Relaxed crystal structures

YSiTe3 (R-3), relaxed in r2SCAN+D4:
{"group": "R-3", "cell": {"a": 7.269, "c": 22.013}, "sites": [["Y", "6c", 0, 0, 0.1671], ["Si", "6c", 0, 0, 0.4477], ["Te", "18f", 0.0015, 0.3305, 0.5876]]}

IrSiTe3 (P-31m), relaxed in r2SCAN+rVV10:
{"group": "P-31m", "cell": {"a": 6.776, "c": 6.94}, "sites": [["Ir", "2c", "1/3", "2/3", 0], ["Si", "2e", 0, 0, 0.1629], ["Te", "6k", 0.37, 0, 0.2313]]}

MoBTe3 (P-3m1), relaxed in r2SCAN+D4:
{"group": "P-3m1", "cell": {"a": 3.558, "c": 21.835}, "sites": [["B", "2c", 0, 0, 0.0384], ["Te", "2d", "1/3", "2/3", 0.0853], ["Te", "2d", "1/3", "2/3", 0.7448], ["Mo", "2d", "1/3", "2/3", 0.3371], ["Te", "2d", "1/3", "2/3", 0.581]]}

GaMoTe3 (P3), relaxed in r2SCAN+D4:
{"group": "P3", "cell": {"a": 7.077, "c": 39.866}, "sites": [["Mo", "1b", "1/3", "2/3", 0], ["Mo", "3d", 0.833, 0.6659, 0], ["Te", "1c", "2/3", "1/3", 0.0452], ["Te", "3d", 0.1657, 0.3332, 0.045], ["Te", "1c", "2/3", "1/3", 0.9548], ["Te", "3d", 0.1675, 0.3332, 0.955], ["Te", "3d", 0.6668, 0.0011, 0.1435], ["Ga", "3d", 0.3327, -0.0007, 0.1748], ["Ga", "3d", 0.3327, -0.0007, 0.2357], ["Te", "3d", 0.6668, 0.0011, 0.2671], ["Te", "1c", "2/3", "1/3", 0.3653], ["Te", "3d", 0.165, 0.3333, 0.3655], ["Mo", "1b", "1/3", "2/3", 0.4105], ["Mo", "3d", 0.8342, 0.6663, 0.4105], ["Te", "1c", "2/3", "1/3", 0.4555], ["Te", "3d", 0.1658, 0.3332, 0.4555], ["Te", "1b", "1/3", "2/3", 0.5444], ["Te", "3d", 0.8342, 0.6668, 0.5444], ["Mo", "1c", "2/3", "1/3", 0.5894], ["Mo", "3d", 0.1658, 0.3337, 0.5894], ["Te", "1b", "1/3", "2/3", 0.6346], ["Te", "3d", 0.835, 0.6667, 0.6344], ["Te", "3d", 0.3334, -0.0007, 0.7329], ["Ga", "3d", 0.6669, 0.0001, 0.7642], ["Ga", "3d", 0.6669, -0.0001, 0.8251], ["Te", "3d", 0.3341, 0.0007, 0.8565]]}

GaWTe3 (P3), relaxed in r2SCAN+D4:
{"group": "P3", "cell": {"a": 7.074, "c": 39.924}, "sites": [["W", "1b", "1/3", "2/3", 0], ["W", "3d", 0.8329, 0.6657, 0], ["Te", "1c", "2/3", "1/3", 0.0453], ["Te", "3d", 0.1658, 0.3332, 0.045], ["Te", "1c", "2/3", "1/3", 0.9547], ["Te", "3d", 0.1674, 0.3332, 0.955], ["Te", "3d", 0.6668, 0.0011, 0.1436], ["Ga", "3d", 0.3328, -0.0007, 0.1749], ["Ga", "3d", 0.3328, -0.0007, 0.2357], ["Te", "3d", 0.6668, 0.0011, 0.267], ["Te", "1c", "2/3", "1/3", 0.3652], ["Te", "3d", 0.1651, 0.3333, 0.3655], ["W", "1b", "1/3", "2/3", 0.4105], ["W", "3d", 0.8341, 0.6662, 0.4105], ["Te", "1c", "2/3", "1/3", 0.4556], ["Te", "3d", 0.1658, 0.3332, 0.4556], ["Te", "1b", "1/3", "2/3", 0.5443], ["Te", "3d", 0.8342, 0.6668, 0.5443], ["W", "1c", "2/3", "1/3", 0.5894], ["W", "3d", 0.1659, 0.3338, 0.5894], ["Te", "1b", "1/3", "2/3", 0.6347], ["Te", "3d", 0.8349, 0.6667, 0.6344], ["Te", "3d", 0.3334, -0.0007, 0.7329], ["Ga", "3d", 0.6669, 0.0001, 0.7643], ["Ga", "3d", 0.6669, 0, 0.8251], ["Te", "3d", 0.3341, 0.0007, 0.8564]]}

WBTe3 (P-3m1), relaxed in r2SCAN+D4:
{"group": "P-3m1", "cell": {"a": 3.556, "c": 21.875}, "sites": [["B", "2c", 0, 0, 0.0383], ["Te", "2d", "1/3", "2/3", 0.0851], ["Te", "2d", "1/3", "2/3", 0.745], ["W", "2d", "1/3", "2/3", 0.337], ["Te", "2d", "1/3", "2/3", 0.5811]]}
